Relaxed structures: amorphous Ga2Ge2O7 on GaN

The learned potential PET-MAD made the insulator by melting and quenching. DFT then relaxed each cell, the stacks only partly.

A periodic stack with two interfaces, and hydrogen caps where the channel is cut (Ga142Ge22H18N120O86), relaxed in r2SCAN:
388
Lattice="9.5674 5.5237 0 -9.5674 5.5237 0 0 0 48.0413" pbc="T T T"
Ga -1.596 2.803 -0.003
Ga -3.178 5.503 0.018
Ga -0.009 5.482 0.011
Ga 6.437 5.548 0.017
Ga 0.033 11.022 0.022
Ga 1.63 2.757 0.056
Ga -4.793 8.27 0.271
N 4.79 4.626 0.545
N -0.004 1.835 0.587
N -3.188 1.853 0.635
N -4.774 4.553 0.596
N 0 7.36 0.553
N -1.591 4.6 0.7
N 1.605 4.609 0.7
N -6.361 7.345 0.714
N 3.158 7.347 0.656
N -3.192 7.361 0.663
N -1.577 10.129 0.674
N 1.6 10.109 0.667
Ga 0.008 7.365 2.548
Ga -0.007 1.84 2.573
Ga -3.19 1.852 2.582
Ga -4.783 4.591 2.562
Ga -1.59 4.601 2.613
Ga 1.594 4.609 2.609
Ga 4.781 4.625 2.596
Ga -6.388 7.353 2.645
Ga -3.175 7.357 2.623
Ga 3.182 7.368 2.587
Ga -1.588 10.128 2.601
Ga 1.595 10.12 2.593
N 0 0 3.237
N -4.784 2.762 3.237
N -1.595 2.762 3.237
N 1.595 2.762 3.237
N 4.784 2.762 3.237
N -6.378 5.524 3.237
N -3.189 5.524 3.237
N 0 5.524 3.237
N 3.189 5.524 3.237
N 6.378 5.524 3.237
N -1.595 8.286 3.237
N 1.595 8.286 3.237
Ga 0 0 5.194
Ga -4.784 2.762 5.194
Ga -1.595 2.762 5.194
Ga 1.595 2.762 5.194
Ga 4.784 2.762 5.194
Ga -6.378 5.524 5.194
Ga -3.189 5.524 5.194
Ga 0 5.524 5.194
Ga 3.189 5.524 5.194
Ga 6.378 5.524 5.194
Ga -1.595 8.286 5.194
Ga 1.595 8.286 5.194
N -3.189 1.841 5.835
N 0 1.841 5.835
N 3.189 1.841 5.835
N -7.973 4.603 5.835
N -4.784 4.603 5.835
N -1.595 4.603 5.835
N 1.595 4.603 5.835
N 4.784 4.603 5.835
N 7.973 4.603 5.835
N -3.189 7.365 5.835
N 0 7.365 5.835
N 3.189 7.365 5.835
Ga -3.189 1.841 7.791
Ga 0 1.841 7.791
Ga 3.189 1.841 7.791
Ga -7.973 4.603 7.791
Ga -4.784 4.603 7.791
Ga -1.595 4.603 7.791
Ga 1.595 4.603 7.791
Ga 4.784 4.603 7.791
Ga 7.973 4.603 7.791
Ga -3.189 7.365 7.791
Ga 0 7.365 7.791
Ga 3.189 7.365 7.791
N 0 0 8.432
N -4.784 2.762 8.432
N -1.595 2.762 8.432
N 1.595 2.762 8.432
N 4.784 2.762 8.432
N -6.378 5.524 8.432
N -3.189 5.524 8.432
N 0 5.524 8.432
N 3.189 5.524 8.432
N 6.378 5.524 8.432
N -1.595 8.286 8.432
N 1.595 8.286 8.432
Ga 0 0 10.389
Ga -4.784 2.762 10.389
Ga -1.595 2.762 10.389
Ga 1.595 2.762 10.389
Ga 4.784 2.762 10.389
Ga -6.378 5.524 10.389
Ga -3.189 5.524 10.389
Ga 0 5.524 10.389
Ga 3.189 5.524 10.389
Ga 6.378 5.524 10.389
Ga -1.595 8.286 10.389
Ga 1.595 8.286 10.389
N -3.189 1.841 11.029
N 0 1.841 11.029
N 3.189 1.841 11.029
N -7.973 4.603 11.029
N -4.784 4.603 11.029
N -1.595 4.603 11.029
N 1.595 4.603 11.029
N 4.784 4.603 11.029
N 7.973 4.603 11.029
N -3.189 7.365 11.029
N 0 7.365 11.029
N 3.189 7.365 11.029
H -3.189 1.841 12.049
H 0 1.841 12.049
H 3.189 1.841 12.049
H -7.973 4.603 12.049
H -1.595 4.603 12.049
H 4.784 4.603 12.049
H -3.189 7.365 12.049
H 0 7.365 12.049
H 3.189 7.365 12.049
H -3.189 1.841 16.009
H 0 1.841 16.009
H 3.189 1.841 16.009
H -7.973 4.603 16.009
H -1.595 4.603 16.009
H 4.784 4.603 16.009
H -3.189 7.365 16.009
H 0 7.365 16.009
H 3.189 7.365 16.009
N -3.189 1.841 17.029
N 0 1.841 17.029
N 3.189 1.841 17.029
N -7.973 4.603 17.029
N -4.784 4.603 17.029
N -1.595 4.603 17.029
N 1.595 4.603 17.029
N 4.784 4.603 17.029
N 7.973 4.603 17.029
N -3.189 7.365 17.029
N 0 7.365 17.029
N 3.189 7.365 17.029
Ga 0 0 17.669
Ga -4.784 2.762 17.669
Ga -1.595 2.762 17.669
Ga 1.595 2.762 17.669
Ga 4.784 2.762 17.669
Ga -6.378 5.524 17.669
Ga -3.189 5.524 17.669
Ga 0 5.524 17.669
Ga 3.189 5.524 17.669
Ga 6.378 5.524 17.669
Ga -1.595 8.286 17.669
Ga 1.595 8.286 17.669
N 0 0 19.626
N -4.784 2.762 19.626
N -1.595 2.762 19.626
N 1.595 2.762 19.626
N 4.784 2.762 19.626
N -6.378 5.524 19.626
N -3.189 5.524 19.626
N 0 5.524 19.626
N 3.189 5.524 19.626
N 6.378 5.524 19.626
N -1.595 8.286 19.626
N 1.595 8.286 19.626
Ga -3.189 1.841 20.266
Ga 0 1.841 20.266
Ga 3.189 1.841 20.266
Ga -7.973 4.603 20.266
Ga -4.784 4.603 20.266
Ga -1.595 4.603 20.266
Ga 1.595 4.603 20.266
Ga 4.784 4.603 20.266
Ga 7.973 4.603 20.266
Ga -3.189 7.365 20.266
Ga 0 7.365 20.266
Ga 3.189 7.365 20.266
N -3.189 1.841 22.223
N 0 1.841 22.223
N 3.189 1.841 22.223
N -7.973 4.603 22.223
N -4.784 4.603 22.223
N -1.595 4.603 22.223
N 1.595 4.603 22.223
N 4.784 4.603 22.223
N 7.973 4.603 22.223
N -3.189 7.365 22.223
N 0 7.365 22.223
N 3.189 7.365 22.223
Ga 0 0 22.863
Ga -4.784 2.762 22.863
Ga -1.595 2.762 22.863
Ga 1.595 2.762 22.863
Ga 4.784 2.762 22.863
Ga -6.378 5.524 22.863
Ga -3.189 5.524 22.863
Ga 0 5.524 22.863
Ga 3.189 5.524 22.863
Ga 6.378 5.524 22.863
Ga -1.595 8.286 22.863
Ga 1.595 8.286 22.863
N 0 0 24.82
N -4.784 2.762 24.82
N -1.595 2.762 24.82
N 1.595 2.762 24.82
N 4.784 2.762 24.82
N -6.378 5.524 24.82
N -3.189 5.524 24.82
N 0 5.524 24.82
N 3.189 5.524 24.82
N 6.378 5.524 24.82
N -1.595 8.286 24.82
N 1.595 8.286 24.82
Ga -3.188 1.85 25.416
Ga -1.596 4.603 25.437
Ga 3.184 7.369 25.444
Ga -1.586 10.128 25.437
Ga 0.01 1.843 25.509
Ga 3.185 1.843 25.534
Ga -7.966 4.604 25.472
Ga -4.794 4.611 25.49
Ga 1.589 4.595 25.462
Ga 4.78 4.593 25.484
Ga -3.192 7.371 25.465
Ga 0.002 7.369 25.47
N -3.185 1.875 27.322
N -7.959 4.595 27.4
N -1.598 4.597 27.361
N 1.568 4.608 27.395
N 7.988 4.62 27.354
N -3.183 7.371 27.392
N 0 7.374 27.435
N 3.179 7.377 27.373
N 0.019 1.844 27.513
N 3.169 1.851 27.515
N -4.805 4.62 27.467
N 4.773 4.597 27.464
Ga 6.39 5.558 27.923
Ga -1.61 2.769 28.004
Ga -3.179 5.529 27.999
Ga -0.037 5.527 27.998
Ga 3.162 5.539 27.981
Ga -1.6 8.317 28.011
Ga 4.785 8.274 27.978
Ga 1.6 8.288 28.054
Ga 0.021 11.013 28.055
Ga 1.603 2.813 28.209
Ga -6.41 5.526 28.184
Ga -4.767 8.257 28.181
O 6.817 5.875 29.678
O -2.921 5.641 29.823
O 2.742 5.725 29.794
O 4.835 7.821 29.772
O -1.697 8.548 29.838
O -1.922 2.982 29.853
O -0.175 5.35 29.879
O 1.777 8.29 29.923
O 0.131 10.599 29.881
O 1.591 3.191 30.038
O -6.636 5.37 30.004
O -4.622 8.062 29.966
Ge -3.18 1.865 30.742
Ge 1.37 4.799 30.653
Ga 8.026 4.76 30.696
Ga -3.073 7.64 30.731
Ge 1.741 9.891 30.785
Ge -1.883 4.618 30.866
Ga 3.306 7.196 30.863
O -3.282 3.505 31.761
O 5.027 6.48 31.798
O 7.532 6.358 31.927
O -2.171 6.489 31.9
O 3.157 8.709 31.957
O -2.815 9.412 31.957
O -0.629 4.233 32.071
O 1.912 5.684 32.085
O 0.856 10.158 32.249
Ga -4.857 3.768 32.697
Ge 6.183 5.397 32.669
O -4.94 5.41 33.441
Ge -1.706 6.772 33.563
Ga -0.998 3.668 33.792
Ga 1.294 5.846 33.816
O -0.07 7.085 33.89
Ga -8.814 5.197 33.959
O -1.984 2.286 34.178
O -2.133 5.164 34.349
O 5.618 5.46 34.325
O -3.171 7.448 34.315
O -1.017 10.302 34.295
O 1.311 1.346 34.433
O 0.789 4.095 34.398
O 4.645 8.313 34.404
O 3.597 3.237 34.493
Ge -3.862 5.835 34.717
O 2.541 6.578 34.921
Ge 1.984 2.817 35.044
O 1.68 9.437 35.123
Ga 6.176 7.405 35.169
Ge 3.023 8.2 35.19
Ga 4.985 3.975 35.42
Ge 7.96 4.73 35.915
O -4.342 5.637 36.325
O -2.925 9.154 36.318
O 7.01 6.192 36.352
O 1.961 2.96 36.786
O 3.341 8.806 36.821
O -3.447 2.802 36.892
Ge 1.46 9.689 37.041
O -0.287 10.239 37.027
O 4.368 4.336 37.138
O -0.575 2.241 37.235
Ga -4.66 4.181 37.371
O -7.459 5.681 37.531
Ge -2.158 1.814 37.761
Ga 1.006 1.587 37.907
O 1.047 8.247 37.896
Ga 2.817 4.068 38.207
Ga 5.833 4.042 38.269
O 1.984 5.633 38.463
O 7.017 5.498 38.736
O -3.086 8.033 38.953
O -4.661 4.505 39.108
Ge 1.202 7.006 39.122
O 1.99 2.623 39.211
O -0.507 6.609 39.293
O -2.307 2.644 39.368
O -0.06 0.9 39.508
O 4.314 4.292 39.6
Ge 8.35 5.188 39.892
Ge -1.785 7.579 39.982
Ga -3.767 3.563 40.271
O 2.014 7.753 40.513
O -0.962 9.115 40.456
Ga -1.136 2.296 40.826
Ge 1.897 1.994 40.869
O -7.32 5.829 40.955
Ge 4.156 4.086 41.32
O 7.786 6.113 41.336
O -2.425 6.671 41.323
O 5.085 7.617 41.264
O 0.446 2.627 41.603
O 0.231 5.409 41.626
Ga 3.293 7.25 41.646
O -2.402 3.623 41.702
O 3.267 2.674 41.774
O 3.021 5.406 41.938
O -4.82 4.489 42.101
Ga -1.538 5.321 42.108
O 5.596 4.235 42.226
Ga -6.505 5.088 42.34
Ga 6.839 5.416 42.733
Ge -4.12 3.004 42.909
Ge 1.401 5.318 42.854
O 3.78 7.854 43.435
O -7.637 4.731 43.638
O 6.323 6.975 43.607
O -1.506 10.169 43.827
O 1.553 3.935 43.92
O -1.259 5.166 43.908
O 1.54 6.639 43.968
O -3.594 3.735 44.489
Ga 2.909 7.292 45.054
Ge -2.159 4.597 45.23
Ga -3.293 1.918 45.395
Ga -7.719 4.752 45.392
Ge -1.502 10.1 45.51
Ge 1.509 4.412 45.582
O 1.931 8.499 46.138
O -1.909 2.987 46.18
O 2.769 5.613 46.151
O 6.858 5.758 46.22
O 4.629 7.568 46.233
O -1.875 8.586 46.242
O 0.073 10.704 46.182
O 1.982 2.934 46.349
O -0.019 4.998 46.27
O -6.492 5.687 46.275
O -2.862 5.738 46.305
Ga -6.366 5.512 48.029
Ga 3.142 5.54 48.004
Ga 4.736 8.221 47.99
Ga -1.612 8.286 48.011
Ga 1.616 8.297 47.972

A periodic stack with two interfaces, and hydrogen caps where the channel is cut (Ga142Ge22H18N120O86), relaxed in r2SCAN:
388
Lattice="9.5674 5.5237 0 -9.5674 5.5237 0 0 0 48.0017" pbc="T T T"
Ga 1.524 2.788 0.045
Ga -3.189 5.514 0.035
Ga -0.01 5.556 0.046
Ga -4.753 2.755 0.069
Ga -1.62 2.79 0.07
Ga -4.805 8.259 0.069
N -0.039 1.822 0.634
N 3.127 1.826 0.614
N -4.807 4.625 0.641
N 7.948 4.616 0.585
N 3.228 7.319 0.636
N 0.019 7.41 0.609
N 1.593 10.096 0.62
N -1.594 4.638 0.694
N 1.581 4.623 0.68
N 4.764 4.57 0.664
N -3.205 7.344 0.686
N 6.391 7.356 0.675
Ga -0.007 1.836 2.59
Ga 3.178 1.836 2.583
Ga -4.79 4.614 2.593
Ga -1.594 4.613 2.621
Ga 1.596 4.609 2.606
Ga 4.777 4.603 2.6
Ga 7.968 4.609 2.561
Ga -3.19 7.362 2.611
Ga 0.005 7.377 2.575
Ga 3.191 7.355 2.586
Ga 6.381 7.361 2.61
Ga 1.594 10.121 2.573
N 0 0 3.237
N -4.784 2.762 3.237
N -1.595 2.762 3.237
N 1.595 2.762 3.237
N 4.784 2.762 3.237
N -6.378 5.524 3.237
N -3.189 5.524 3.237
N 0 5.524 3.237
N 3.189 5.524 3.237
N 6.378 5.524 3.237
N -1.595 8.286 3.237
N 1.595 8.286 3.237
Ga 0 0 5.194
Ga -4.784 2.762 5.194
Ga -1.595 2.762 5.194
Ga 1.595 2.762 5.194
Ga 4.784 2.762 5.194
Ga -6.378 5.524 5.194
Ga -3.189 5.524 5.194
Ga 0 5.524 5.194
Ga 3.189 5.524 5.194
Ga 6.378 5.524 5.194
Ga -1.595 8.286 5.194
Ga 1.595 8.286 5.194
N -3.189 1.841 5.835
N 0 1.841 5.835
N 3.189 1.841 5.835
N -7.973 4.603 5.835
N -4.784 4.603 5.835
N -1.595 4.603 5.835
N 1.595 4.603 5.835
N 4.784 4.603 5.835
N 7.973 4.603 5.835
N -3.189 7.365 5.835
N 0 7.365 5.835
N 3.189 7.365 5.835
Ga -3.189 1.841 7.791
Ga 0 1.841 7.791
Ga 3.189 1.841 7.791
Ga -7.973 4.603 7.791
Ga -4.784 4.603 7.791
Ga -1.595 4.603 7.791
Ga 1.595 4.603 7.791
Ga 4.784 4.603 7.791
Ga 7.973 4.603 7.791
Ga -3.189 7.365 7.791
Ga 0 7.365 7.791
Ga 3.189 7.365 7.791
N 0 0 8.432
N -4.784 2.762 8.432
N -1.595 2.762 8.432
N 1.595 2.762 8.432
N 4.784 2.762 8.432
N -6.378 5.524 8.432
N -3.189 5.524 8.432
N 0 5.524 8.432
N 3.189 5.524 8.432
N 6.378 5.524 8.432
N -1.595 8.286 8.432
N 1.595 8.286 8.432
Ga 0 0 10.389
Ga -4.784 2.762 10.389
Ga -1.595 2.762 10.389
Ga 1.595 2.762 10.389
Ga 4.784 2.762 10.389
Ga -6.378 5.524 10.389
Ga -3.189 5.524 10.389
Ga 0 5.524 10.389
Ga 3.189 5.524 10.389
Ga 6.378 5.524 10.389
Ga -1.595 8.286 10.389
Ga 1.595 8.286 10.389
N -3.189 1.841 11.029
N 0 1.841 11.029
N 3.189 1.841 11.029
N -7.973 4.603 11.029
N -4.784 4.603 11.029
N -1.595 4.603 11.029
N 1.595 4.603 11.029
N 4.784 4.603 11.029
N 7.973 4.603 11.029
N -3.189 7.365 11.029
N 0 7.365 11.029
N 3.189 7.365 11.029
H -3.189 1.841 12.049
H 0 1.841 12.049
H 3.189 1.841 12.049
H -7.973 4.603 12.049
H -1.595 4.603 12.049
H 4.784 4.603 12.049
H -3.189 7.365 12.049
H 0 7.365 12.049
H 3.189 7.365 12.049
H -3.189 1.841 16.009
H 0 1.841 16.009
H 3.189 1.841 16.009
H -7.973 4.603 16.009
H -1.595 4.603 16.009
H 4.784 4.603 16.009
H -3.189 7.365 16.009
H 0 7.365 16.009
H 3.189 7.365 16.009
N -3.189 1.841 17.029
N 0 1.841 17.029
N 3.189 1.841 17.029
N -7.973 4.603 17.029
N -4.784 4.603 17.029
N -1.595 4.603 17.029
N 1.595 4.603 17.029
N 4.784 4.603 17.029
N 7.973 4.603 17.029
N -3.189 7.365 17.029
N 0 7.365 17.029
N 3.189 7.365 17.029
Ga 0 0 17.669
Ga -4.784 2.762 17.669
Ga -1.595 2.762 17.669
Ga 1.595 2.762 17.669
Ga 4.784 2.762 17.669
Ga -6.378 5.524 17.669
Ga -3.189 5.524 17.669
Ga 0 5.524 17.669
Ga 3.189 5.524 17.669
Ga 6.378 5.524 17.669
Ga -1.595 8.286 17.669
Ga 1.595 8.286 17.669
N 0 0 19.626
N -4.784 2.762 19.626
N -1.595 2.762 19.626
N 1.595 2.762 19.626
N 4.784 2.762 19.626
N -6.378 5.524 19.626
N -3.189 5.524 19.626
N 0 5.524 19.626
N 3.189 5.524 19.626
N 6.378 5.524 19.626
N -1.595 8.286 19.626
N 1.595 8.286 19.626
Ga -3.189 1.841 20.266
Ga 0 1.841 20.266
Ga 3.189 1.841 20.266
Ga -7.973 4.603 20.266
Ga -4.784 4.603 20.266
Ga -1.595 4.603 20.266
Ga 1.595 4.603 20.266
Ga 4.784 4.603 20.266
Ga 7.973 4.603 20.266
Ga -3.189 7.365 20.266
Ga 0 7.365 20.266
Ga 3.189 7.365 20.266
N -3.189 1.841 22.223
N 0 1.841 22.223
N 3.189 1.841 22.223
N -7.973 4.603 22.223
N -4.784 4.603 22.223
N -1.595 4.603 22.223
N 1.595 4.603 22.223
N 4.784 4.603 22.223
N 7.973 4.603 22.223
N -3.189 7.365 22.223
N 0 7.365 22.223
N 3.189 7.365 22.223
Ga 0 0 22.863
Ga -4.784 2.762 22.863
Ga -1.595 2.762 22.863
Ga 1.595 2.762 22.863
Ga 4.784 2.762 22.863
Ga -6.378 5.524 22.863
Ga -3.189 5.524 22.863
Ga 0 5.524 22.863
Ga 3.189 5.524 22.863
Ga 6.378 5.524 22.863
Ga -1.595 8.286 22.863
Ga 1.595 8.286 22.863
N 0 0 24.82
N -4.784 2.762 24.82
N -1.595 2.762 24.82
N 1.595 2.762 24.82
N 4.784 2.762 24.82
N -6.378 5.524 24.82
N -3.189 5.524 24.82
N 0 5.524 24.82
N 3.189 5.524 24.82
N 6.378 5.524 24.82
N -1.595 8.286 24.82
N 1.595 8.286 24.82
Ga 3.182 1.852 25.45
Ga -3.184 7.365 25.443
Ga 1.591 10.126 25.436
Ga -3.176 1.842 25.493
Ga 0 1.852 25.496
Ga -4.782 4.589 25.456
Ga -1.588 4.596 25.454
Ga 1.598 4.609 25.473
Ga 4.78 4.608 25.462
Ga 7.974 4.609 25.484
Ga 0.003 7.375 25.47
Ga 3.192 7.371 25.471
N -7.966 4.625 27.343
N 3.179 1.871 27.396
N -4.77 4.562 27.417
N -1.578 4.601 27.392
N 1.593 4.641 27.424
N 4.774 4.6 27.406
N -3.173 7.349 27.379
N 0.009 7.413 27.423
N 3.208 7.384 27.411
N -3.14 1.827 27.461
N 0.015 1.884 27.466
N 7.98 4.624 27.459
Ga -6.371 5.534 27.931
Ga -3.177 5.501 27.955
Ga -0.002 5.576 28.016
Ga -4.772 8.274 27.989
Ga 0.035 0.024 28.066
Ga -1.564 2.789 28.148
Ga 1.616 2.802 28.101
Ga 6.368 5.503 28.079
Ga 3.184 5.552 28.064
Ga 4.799 8.236 28.111
Ga -1.594 8.305 28.063
Ga 1.622 8.322 28.056
O -6.365 5.57 29.779
O -4.717 8.041 29.826
O 1.59 3.168 29.944
O 6.071 5.168 29.926
O -3.224 5.363 29.872
O -9.232 5.597 29.862
O -0.218 5.663 29.857
O 3.209 5.748 29.892
O 5.141 7.914 29.936
O -1.862 8.198 29.9
O 1.738 8.597 29.85
O -1.53 3.117 30.034
Ge -7.858 4.705 30.435
Ga -3.322 3.601 30.772
Ga 0.027 4.02 30.804
Ge 4.661 5.891 30.83
Ga -4.728 6.39 30.806
Ga -1.75 6.488 30.755
Ge -3.32 8.958 31.053
Ga 2.887 3.218 31.354
O 4.475 4.194 31.663
O -3.221 7.254 31.763
O -4.822 4.833 31.89
O -1.233 5.109 31.997
O 7.226 4.396 32.123
O -6.099 7.107 32.077
O -7.717 4.762 32.167
O 1.283 3.704 32.322
O 4.663 6.788 32.343
O -2.888 3.164 32.597
Ge -6.244 5.454 32.779
Ge -1.985 4.509 33.465
Ge 5.72 7.436 33.542
Ga 7.671 4.503 33.871
Ge 1.054 3.912 34.103
O -0.723 3.445 34.154
O 9.24 5.342 34.283
O 1.854 5.433 34.331
O 6.908 6.442 34.31
O -0.396 6.955 34.276
O -6.113 5.287 34.481
O -2.844 5.554 34.485
O 2.287 8.241 34.47
O -4.535 2.884 34.773
O -2.645 8.793 34.949
Ga -0.872 1.361 34.962
O 1.618 2.525 35
Ge 1.2 6.971 34.968
Ga -2.042 7.138 35.086
Ge -6.036 3.686 35.225
O -0.586 1.96 36.617
O 0.533 4.316 36.636
O 1.099 7.094 36.695
Ge 1.426 2.797 36.796
O -5.94 3.92 36.9
O -1.805 6.533 36.949
O 3.076 3.465 37.245
Ga 0.024 5.849 37.398
O 1.77 1.247 37.588
O -4.505 6.696 38.122
Ga -5.198 4.768 38.298
Ga -1.035 1.739 38.367
Ge 3.96 2.643 38.484
Ge -2.666 6.28 38.483
O -3.326 4.666 38.815
O -2.755 1.79 38.895
O 5.262 3.76 38.907
O -0.782 5.752 39.112
O -0.132 0.261 39.153
O 0.098 2.952 39.189
O -6.863 4.924 39.251
O -5.167 3.093 39.43
Ge -7.91 6.406 39.359
O 1.109 7.733 39.366
O -2.134 7.654 39.749
O 2.956 2.08 39.808
Ga 2.574 8.718 39.894
Ge -3.499 2.863 40.014
Ge -0.286 7.336 40.329
Ge -3.265 9.08 40.276
Ga -0.46 4.176 40.406
O 7.217 4.896 40.742
Ga 8.942 5.413 40.94
O -2.187 3.678 41.033
O -8.306 6.027 41.184
O -0.033 5.906 41.415
O -4.263 8.419 41.52
O -0.16 8.806 41.503
O 5.618 7.539 41.613
O 2.739 8.394 41.71
O 0.791 3.648 41.809
O 2.932 5.558 41.85
O -0.933 1.352 42.171
Ga 3.934 7.046 42.265
Ga 0.885 1.873 42.374
Ge 1.349 5.281 42.526
Ga -2.288 2.55 42.627
Ga 1.212 8.563 42.758
Ge 5.16 3.311 43.204
O 5.627 4.989 43.472
O 1.13 6.894 43.566
O 3.524 3.079 43.68
O -1.682 4.002 43.92
O -3.332 7.614 43.88
O 1.869 9.684 44.045
O 1.384 1.439 44.058
O -4.565 4.198 44.1
O 1.275 4.536 44.188
O 3.916 7.068 44.164
O -2.96 1.94 44.289
Ge 5.432 6.225 44.719
Ga -6.013 3.503 45.093
Ge -3.167 3.724 45.104
Ge -8.103 5.573 45.087
Ga 2.711 3.568 45.19
Ga -0.268 3.976 45.271
Ga 1.603 6.378 45.337
Ge -3.32 7.327 45.587
O 2.979 5.234 46.105
O -6.609 5.271 46.071
O -3.198 5.589 46.124
O 2.09 8.01 46.133
O 0.088 10.961 46.119
O 1.282 2.943 46.207
O 0.067 5.62 46.19
O 5.809 5.57 46.241
O -4.838 8.033 46.232
O -1.92 8.14 46.206
O -4.531 2.975 46.262
O -1.722 3.244 46.276
Ga -6.407 5.513 47.952
Ga 3.199 5.474 47.974
Ga 6.329 5.528 47.986
Ga -1.621 8.282 47.992
Ga 1.657 8.265 47.952
Ga -0.002 11.025 47.953
